Relaxed structures from a DFT study of the etch step (*Si)GeH2Cl + HF(g) → *SiH + GeH2ClF(g) (HF breaking the last Ge-Si back bond) on Si(111), with one H on each top Si atom

They can include metastable forms, forms that only their symmetry keeps from distorting, and reference structures, such as a clean host or a free molecule. Many lattices were held, and may come from another functional. Learned potentials proposed many of the starting structures, and made any amorphous part.

A slab (1 Cl, 1 F, 1 Ge, 20 H and 54 Si atoms), relaxed in r2SCAN+rVV10 with the first 27 atoms held:
77
Lattice="11.531 0 0 -5.7655 9.9861 0 0 0 27.5" pbc="T T F"
H 1.922 1.11 6
H 5.765 1.11 6
H 9.609 1.11 6
H 0 4.438 6
H 3.844 4.438 6
H 7.687 4.438 6
H -1.922 7.767 6
H 1.922 7.767 6
H 5.766 7.767 6
Si 1.922 1.11 7.496
Si 5.765 1.11 7.496
Si 9.609 1.11 7.496
Si 0 4.438 7.496
Si 3.844 4.438 7.496
Si 7.687 4.438 7.496
Si -1.922 7.767 7.496
Si 1.922 7.767 7.496
Si 5.766 7.767 7.496
Si 0 0 8.28
Si 3.844 0 8.28
Si 7.687 0 8.28
Si -1.922 3.329 8.28
Si 1.922 3.329 8.28
Si 5.766 3.329 8.28
Si -3.844 6.657 8.28
Si 0 6.657 8.28
Si 3.844 6.657 8.28
Si 0.001 0 10.624
Si 3.845 0.001 10.629
Si 7.687 0 10.628
Si -1.922 3.328 10.628
Si 1.921 3.33 10.631
Si 5.765 3.326 10.63
Si -3.842 6.659 10.622
Si 0.001 6.659 10.629
Si 3.84 6.657 10.629
Si 0.001 2.216 11.411
Si 3.843 2.219 11.422
Si 7.688 2.219 11.417
Si -1.922 5.549 11.406
Si 1.92 5.548 11.426
Si 5.768 5.549 11.401
Si -3.843 8.876 11.406
Si 0.001 8.878 11.417
Si 3.846 8.877 11.41
Si 5.776 5.553 13.748
Si 0.001 2.217 13.759
Si 3.842 2.206 13.779
Si 7.689 2.217 13.769
Si -1.922 5.552 13.752
Si 1.906 5.557 13.785
Si -3.837 8.872 13.751
Si 0 8.874 13.768
Si 3.842 8.877 13.757
Si 1.913 1.096 14.528
Si 5.771 1.105 14.536
Si 9.614 1.107 14.524
Si -0.016 4.43 14.528
Si 3.846 4.442 14.495
Si 7.694 4.439 14.52
Si -1.921 7.765 14.53
Si 1.926 7.779 14.542
Si 5.768 7.772 14.514
H 1.907 1.064 16.02
H 5.773 1.099 16.031
H 9.621 1.105 16.018
H -0.07 4.415 16.015
H 7.699 4.453 16.015
H -1.929 7.762 16.023
H 1.937 7.802 16.032
H 5.775 7.767 16.009
Ge 4.036 4.585 16.861
H 3.946 6.005 17.417
H 5.242 3.858 17.455
Cl 2.321 3.566 17.807
F 0.778 6.212 17.812
H 1.157 5.359 17.894

A slab (1 Cl, 1 F, 1 Ge, 20 H and 54 Si atoms), relaxed in r2SCAN+rVV10 with the first 27 atoms held:
77
Lattice="11.531 0 0 -5.7655 9.9861 0 0 0 27.5" pbc="T T F"
H 1.922 1.11 6
H 5.765 1.11 6
H 9.609 1.11 6
H 0 4.438 6
H 3.844 4.438 6
H 7.687 4.438 6
H -1.922 7.767 6
H 1.922 7.767 6
H 5.766 7.767 6
Si 1.922 1.11 7.496
Si 5.765 1.11 7.496
Si 9.609 1.11 7.496
Si 0 4.438 7.496
Si 3.844 4.438 7.496
Si 7.687 4.438 7.496
Si -1.922 7.767 7.496
Si 1.922 7.767 7.496
Si 5.766 7.767 7.496
Si 0 0 8.28
Si 3.844 0 8.28
Si 7.687 0 8.28
Si -1.922 3.329 8.28
Si 1.922 3.329 8.28
Si 5.766 3.329 8.28
Si -3.844 6.657 8.28
Si 0 6.657 8.28
Si 3.844 6.657 8.28
Si 0 0 10.627
Si 7.687 0 10.628
Si -1.921 3.328 10.628
Si 1.922 3.328 10.628
Si 5.766 3.329 10.628
Si -3.843 6.658 10.628
Si -0.001 6.658 10.627
Si 3.844 6.657 10.628
Si -1.921 9.985 10.627
Si 0.001 2.218 11.414
Si 3.845 2.218 11.41
Si 7.688 2.218 11.414
Si -1.922 5.546 11.414
Si 1.921 5.548 11.409
Si 5.767 5.548 11.415
Si -3.843 8.877 11.412
Si 0.001 8.876 11.414
Si 3.844 8.877 11.412
Si 0.002 2.219 13.765
Si 3.845 2.214 13.759
Si 7.689 2.215 13.764
Si -1.918 5.547 13.765
Si 1.92 5.549 13.757
Si 5.769 5.55 13.768
Si -3.839 8.877 13.761
Si 0.002 8.872 13.765
Si 3.843 8.877 13.761
Si 1.924 1.109 14.525
Si 5.767 1.105 14.522
Si 9.612 1.108 14.526
Si 0.003 4.437 14.527
Si 3.842 4.436 14.507
Si 7.692 4.435 14.521
Si -1.921 7.766 14.527
Si 1.926 7.765 14.527
Si 5.768 7.772 14.521
H 1.931 1.109 16.02
H 5.765 1.104 16.018
H 9.61 1.106 16.022
H 0.005 4.44 16.021
H 3.815 4.436 16.001
H 7.697 4.43 16.019
H -1.923 7.767 16.023
H 1.928 7.759 16.022
H 5.768 7.782 16.016
H 5.719 5.802 17.718
H 5.578 3.203 17.752
Ge 5.266 4.532 18.419
F 3.541 4.632 18.588
Cl 6.022 4.513 20.411

A slab (1 Cl, 1 F, 1 Ge, 20 H and 54 Si atoms), relaxed in r2SCAN+rVV10 with the first 27 atoms held:
77
Lattice="11.531 0 0 -5.7655 9.9861 0 0 0 27.5" pbc="T T F"
H 1.922 1.11 6
H 5.765 1.11 6
H 9.609 1.11 6
H 0 4.438 6
H 3.844 4.438 6
H 7.687 4.438 6
H -1.922 7.767 6
H 1.922 7.767 6
H 5.766 7.767 6
Si 1.922 1.11 7.496
Si 5.765 1.11 7.496
Si 9.609 1.11 7.496
Si 0 4.438 7.496
Si 3.844 4.438 7.496
Si 7.687 4.438 7.496
Si -1.922 7.767 7.496
Si 1.922 7.767 7.496
Si 5.766 7.767 7.496
Si 0 0 8.28
Si 3.844 0 8.28
Si 7.687 0 8.28
Si -1.922 3.329 8.28
Si 1.922 3.329 8.28
Si 5.766 3.329 8.28
Si -3.844 6.657 8.28
Si 0 6.657 8.28
Si 3.844 6.657 8.28
Si 3.846 0 10.628
Si 7.687 0 10.628
Si -1.922 3.327 10.627
Si 1.921 3.33 10.631
Si 5.766 3.326 10.629
Si -3.841 6.658 10.622
Si 0.001 6.658 10.629
Si 3.84 6.657 10.629
Si -5.763 9.985 10.624
Si 0.001 2.216 11.411
Si 3.843 2.218 11.42
Si 7.688 2.218 11.417
Si -1.922 5.547 11.407
Si 1.92 5.547 11.428
Si 5.768 5.548 11.4
Si -3.841 8.875 11.408
Si 0.002 8.877 11.418
Si 3.847 8.877 11.409
Si 5.777 5.553 13.748
Si 0.001 2.213 13.759
Si 3.843 2.204 13.776
Si 7.689 2.216 13.768
Si -1.921 5.55 13.753
Si 1.905 5.556 13.788
Si -3.834 8.871 13.755
Si 0.002 8.873 13.77
Si 3.844 8.876 13.757
Si 1.915 1.097 14.531
Si 5.772 1.103 14.536
Si 9.613 1.106 14.525
Si -0.017 4.426 14.528
Si 3.847 4.439 14.493
Si 7.694 4.438 14.52
Si -1.918 7.761 14.532
Si 1.929 7.778 14.542
Si 5.771 7.772 14.516
H 1.91 1.07 16.022
H 5.773 1.101 16.031
H 9.615 1.103 16.02
H -0.078 4.406 16.015
H 7.697 4.451 16.016
H -1.924 7.756 16.026
H 1.946 7.803 16.033
H 5.776 7.77 16.011
Ge 4.045 4.569 16.857
H 4.017 5.991 17.414
H 5.218 3.792 17.452
Cl 2.292 3.622 17.806
H 1.109 5.419 17.839
F 0.693 6.254 17.751

A slab (1 Cl, 1 F, 1 Ge, 20 H and 54 Si atoms), relaxed in r2SCAN+rVV10 with the first 27 atoms held:
77
Lattice="11.531 0 0 -5.7655 9.9861 0 0 0 27.5" pbc="T T F"
H 1.922 1.11 6
H 5.765 1.11 6
H 9.609 1.11 6
H 0 4.438 6
H 3.844 4.438 6
H 7.687 4.438 6
H -1.922 7.767 6
H 1.922 7.767 6
H 5.766 7.767 6
Si 1.922 1.11 7.496
Si 5.765 1.11 7.496
Si 9.609 1.11 7.496
Si 0 4.438 7.496
Si 3.844 4.438 7.496
Si 7.687 4.438 7.496
Si -1.922 7.767 7.496
Si 1.922 7.767 7.496
Si 5.766 7.767 7.496
Si 0 0 8.28
Si 3.844 0 8.28
Si 7.687 0 8.28
Si -1.922 3.329 8.28
Si 1.922 3.329 8.28
Si 5.766 3.329 8.28
Si -3.844 6.657 8.28
Si 0 6.657 8.28
Si 3.844 6.657 8.28
Si 7.69 0.003 10.63
Si 11.53 0 10.627
Si 1.919 3.33 10.628
Si 5.771 3.329 10.629
Si 9.607 3.327 10.63
Si -3.841 6.657 10.627
Si 0.003 6.655 10.628
Si 3.844 6.66 10.63
Si -1.922 9.982 10.621
Si 0 2.218 11.414
Si 3.845 2.216 11.394
Si 7.689 2.219 11.431
Si -1.919 5.546 11.413
Si 1.926 5.547 11.422
Si 5.767 5.55 11.412
Si -3.843 8.876 11.407
Si 0.002 8.876 11.403
Si 3.844 8.877 11.419
Si 3.844 2.204 13.737
Si 0.001 8.872 13.748
Si -0.003 2.217 13.764
Si 7.692 2.218 13.79
Si -1.917 5.55 13.763
Si 1.915 5.556 13.78
Si 5.78 5.559 13.764
Si -3.84 8.874 13.753
Si 3.845 8.879 13.772
Si 1.921 1.105 14.515
Si 5.761 1.1 14.519
Si 9.615 1.106 14.546
Si -0.001 4.432 14.535
Si 3.853 4.43 14.482
Si 7.695 4.444 14.532
Si -1.918 7.769 14.521
Si 1.919 7.779 14.536
Si 5.772 7.777 14.532
H 1.933 1.101 16.01
H 5.717 1.077 16.012
H 9.635 1.1 16.037
H -0.006 4.431 16.03
H 7.701 4.484 16.025
H -1.916 7.775 16.015
H 1.886 7.799 16.026
H 5.801 7.788 16.023
Ge 3.921 4.22 16.849
H 5.261 3.633 17.337
H 2.798 3.397 17.478
F 7.62 2.245 17.62
H 6.833 2.733 17.575
Cl 3.823 6.167 17.798

A slab (1 Cl, 1 F, 1 Ge, 20 H and 54 Si atoms), relaxed in r2SCAN+rVV10 with the first 27 atoms held:
77
Lattice="11.531 0 0 -5.7655 9.9861 0 0 0 27.5" pbc="T T F"
H 1.922 1.11 6
H 5.765 1.11 6
H 9.609 1.11 6
H 0 4.438 6
H 3.844 4.438 6
H 7.687 4.438 6
H -1.922 7.767 6
H 1.922 7.767 6
H 5.766 7.767 6
Si 1.922 1.11 7.496
Si 5.765 1.11 7.496
Si 9.609 1.11 7.496
Si 0 4.438 7.496
Si 3.844 4.438 7.496
Si 7.687 4.438 7.496
Si -1.922 7.767 7.496
Si 1.922 7.767 7.496
Si 5.766 7.767 7.496
Si 0 0 8.28
Si 3.844 0 8.28
Si 7.687 0 8.28
Si -1.922 3.329 8.28
Si 1.922 3.329 8.28
Si 5.766 3.329 8.28
Si -3.844 6.657 8.28
Si 0 6.657 8.28
Si 3.844 6.657 8.28
Si 0.001 -0.001 10.624
Si 3.846 0 10.629
Si 7.687 0 10.628
Si -1.921 3.327 10.628
Si 1.922 3.33 10.632
Si 5.766 3.326 10.63
Si -3.84 6.657 10.622
Si 0.001 6.658 10.629
Si 3.839 6.657 10.629
Si 0.001 2.217 11.411
Si 3.843 2.219 11.422
Si 7.689 2.217 11.415
Si -1.922 5.547 11.41
Si 1.92 5.547 11.427
Si 5.768 5.549 11.399
Si -3.842 8.875 11.406
Si 0.001 8.877 11.416
Si 3.846 8.877 11.409
Si 5.775 5.554 13.745
Si 0.002 2.217 13.758
Si 3.843 2.202 13.78
Si 7.69 2.215 13.766
Si -1.922 5.55 13.757
Si 1.906 5.557 13.786
Si -3.837 8.871 13.751
Si 0.001 8.872 13.767
Si 3.843 8.877 13.757
Si 1.912 1.095 14.529
Si 5.774 1.102 14.536
Si 9.615 1.107 14.524
Si -0.015 4.429 14.532
Si 3.846 4.439 14.492
Si 7.691 4.437 14.517
Si -1.92 7.764 14.529
Si 1.927 7.779 14.54
Si 5.769 7.771 14.515
H 1.901 1.06 16.02
H 5.778 1.099 16.032
H 9.621 1.107 16.018
H -0.06 4.409 16.02
H 7.686 4.443 16.012
H -1.929 7.766 16.023
H 1.937 7.808 16.03
H 5.772 7.766 16.01
Ge 4.059 4.557 16.856
H 5.261 3.814 17.434
H 3.997 5.974 17.423
Cl 2.348 3.545 17.819
F 0.846 6.208 17.778
H 1.222 5.356 17.887

A slab (1 Cl, 1 F, 1 Ge, 20 H and 54 Si atoms), relaxed in r2SCAN+rVV10 with the first 27 atoms held:
77
Lattice="11.531 0 0 -5.7655 9.9861 0 0 0 27.5" pbc="T T F"
H 1.922 1.11 6
H 5.765 1.11 6
H 9.609 1.11 6
H 0 4.438 6
H 3.844 4.438 6
H 7.687 4.438 6
H -1.922 7.767 6
H 1.922 7.767 6
H 5.766 7.767 6
Si 1.922 1.11 7.496
Si 5.765 1.11 7.496
Si 9.609 1.11 7.496
Si 0 4.438 7.496
Si 3.844 4.438 7.496
Si 7.687 4.438 7.496
Si -1.922 7.767 7.496
Si 1.922 7.767 7.496
Si 5.766 7.767 7.496
Si 0 0 8.28
Si 3.844 0 8.28
Si 7.687 0 8.28
Si -1.922 3.329 8.28
Si 1.922 3.329 8.28
Si 5.766 3.329 8.28
Si -3.844 6.657 8.28
Si 0 6.657 8.28
Si 3.844 6.657 8.28
Si 0.003 -0.001 10.624
Si 3.846 0 10.628
Si 7.688 0 10.628
Si -1.921 3.328 10.627
Si 1.922 3.331 10.631
Si 5.767 3.326 10.629
Si -3.841 6.659 10.622
Si 0.001 6.658 10.63
Si 3.839 6.656 10.63
Si 0.002 2.216 11.41
Si 3.844 2.219 11.418
Si 7.69 2.218 11.416
Si -1.923 5.548 11.407
Si 1.92 5.547 11.431
Si 5.768 5.549 11.401
Si -3.841 8.876 11.408
Si 0.002 8.877 11.418
Si 3.847 8.877 11.408
Si 5.775 5.553 13.749
Si 0.002 2.216 13.757
Si 3.843 2.204 13.774
Si 7.691 2.216 13.768
Si -1.922 5.551 13.752
Si 1.905 5.557 13.792
Si -3.834 8.872 13.755
Si 0.002 8.873 13.77
Si 3.845 8.878 13.755
Si 1.915 1.099 14.529
Si 5.772 1.104 14.533
Si 9.616 1.107 14.524
Si -0.019 4.428 14.529
Si 3.846 4.438 14.495
Si 7.693 4.438 14.519
Si -1.918 7.762 14.533
Si 1.931 7.78 14.543
Si 5.77 7.773 14.514
H 1.912 1.078 16.021
H 5.773 1.101 16.028
H 9.625 1.107 16.018
H -0.085 4.407 16.016
H 7.693 4.448 16.015
H -1.922 7.756 16.026
H 1.95 7.807 16.033
H 5.776 7.775 16.009
Ge 4.042 4.561 16.862
H 4.051 5.984 17.421
H 5.197 3.757 17.459
F 0.65 6.285 17.735
Cl 2.261 3.664 17.807
H 1.085 5.46 17.825
